Relaxed structures: AlAs0.375Sb0.625/ZnTe on ZnTe(110)

Each layer is strained to the substrate's lattice, and an alloy is one quasirandom cell.

A superlattice of the two layers (Al32As12Sb20Te32Zn32), relaxed in r2SCAN:
128
Lattice="8.6083 0 0 0 12.174 0 0 0 33.9551" pbc="T T T"
Sb 6.456 10.761 1.047
As 2.152 4.525 1.113
Sb 6.456 4.524 1.083
Al 0.115 5.957 1.077
Al 4.189 5.957 1.077
Sb 2.152 10.758 1.096
Al 0.003 0.134 1.21
Al 4.302 0.134 1.21
Sb 0.042 7.614 3.137
Sb 4.262 7.614 3.137
Al 6.456 9.12 3.117
As 0.033 1.649 3.18
As 4.271 1.649 3.18
Al 2.152 3.087 3.176
Al 6.456 2.989 3.263
Al 2.152 9.246 3.269
Al 0.111 0.069 5.12
Al 4.193 0.069 5.12
As 2.152 4.572 5.205
As 6.456 4.568 5.195
Al 0.003 5.933 5.191
Al 4.301 5.933 5.191
As 2.152 10.778 5.209
Sb 6.456 10.762 5.189
Al 6.456 3.144 7.207
Al 2.152 9.279 7.205
Sb 0.032 1.633 7.281
Sb 4.272 1.633 7.281
Al 2.152 3.239 7.311
Sb 0.038 7.615 7.27
Sb 4.266 7.615 7.27
Al 6.456 9.163 7.316
As 2.152 4.561 9.433
Sb 6.456 4.584 9.445
Al 0.129 6.035 9.416
Al 4.176 6.035 9.416
Sb 2.152 10.769 9.446
Sb 6.456 10.768 9.45
Al 0.004 0.181 9.516
Al 4.3 0.181 9.516
As 0.034 1.652 11.521
As 4.271 1.652 11.521
Al 2.152 3.084 11.487
Sb 0.044 7.607 11.537
Sb 4.26 7.607 11.537
Al 6.456 9.105 11.513
Al 6.456 2.99 11.606
Al 2.152 9.239 11.628
Al 0.107 0.089 13.463
Al 4.197 0.089 13.463
As 2.152 4.566 13.523
As 6.456 4.562 13.56
Al 0.002 5.93 13.588
Al 4.302 5.93 13.588
As 2.152 10.796 13.558
Sb 6.456 10.789 13.554
Al 2.152 3.128 15.539
Al 6.456 3.101 15.544
Al 2.152 9.217 15.497
Al 6.456 9.127 15.622
Sb 0.016 1.581 15.654
Sb 4.288 1.581 15.654
Sb 0.025 7.613 15.658
Sb 4.279 7.613 15.658
Zn 0.004 0.029 17.735
Zn 4.3 0.029 17.735
Te 2.152 4.555 17.812
Te 6.456 4.563 17.797
Zn 0.013 6.135 17.785
Zn 4.291 6.135 17.785
Te 2.152 10.619 17.784
Te 6.456 10.622 17.84
Zn 2.152 2.978 19.95
Zn 6.456 2.985 19.941
Te 4.305 1.461 19.964
Te 8.607 1.461 19.964
Te -0.001 7.559 19.999
Te 4.305 7.559 19.999
Zn 2.152 9.072 19.951
Zn 6.456 9.076 19.993
Te 2.152 4.504 22.112
Te 6.456 4.509 22.101
Zn 0.002 6.031 22.138
Zn 4.302 6.031 22.138
Te 2.152 10.606 22.103
Te 6.456 10.611 22.133
Zn 0.002 12.133 22.129
Zn 4.302 12.133 22.129
Te 0.002 1.472 24.285
Te 4.303 1.472 24.285
Zn 2.152 2.993 24.279
Zn 6.456 2.989 24.258
Te 0.001 7.553 24.285
Te 4.303 7.553 24.285
Zn 2.152 9.077 24.257
Zn 6.456 9.076 24.278
Te 2.152 4.501 26.447
Te 6.456 4.503 26.419
Zn 0.001 6.028 26.434
Zn 4.303 6.028 26.434
Te 2.152 10.6 26.416
Te 6.456 10.606 26.427
Zn 0.003 12.128 26.442
Zn 4.301 12.128 26.442
Te 0 1.457 28.611
Te 4.304 1.457 28.611
Zn 2.152 2.982 28.613
Zn 6.456 2.984 28.576
Te 4.306 7.558 28.577
Te 8.607 7.558 28.577
Zn 2.152 9.073 28.565
Zn 6.456 9.081 28.574
Te 6.456 4.514 30.717
Zn 0.005 6.029 30.717
Zn 4.299 6.029 30.717
Te 2.152 10.566 30.736
Te 6.456 10.576 30.742
Te 2.152 4.507 30.77
Zn 0.012 12.093 30.762
Zn 4.292 12.093 30.762
Te 0.024 1.527 32.885
Te 4.28 1.527 32.885
Zn 6.456 3.047 32.918
Te 0.02 7.551 32.883
Te 4.285 7.551 32.883
Zn 6.456 9.138 32.971
Zn 2.152 9.167 32.984
Zn 2.152 3.141 33.056
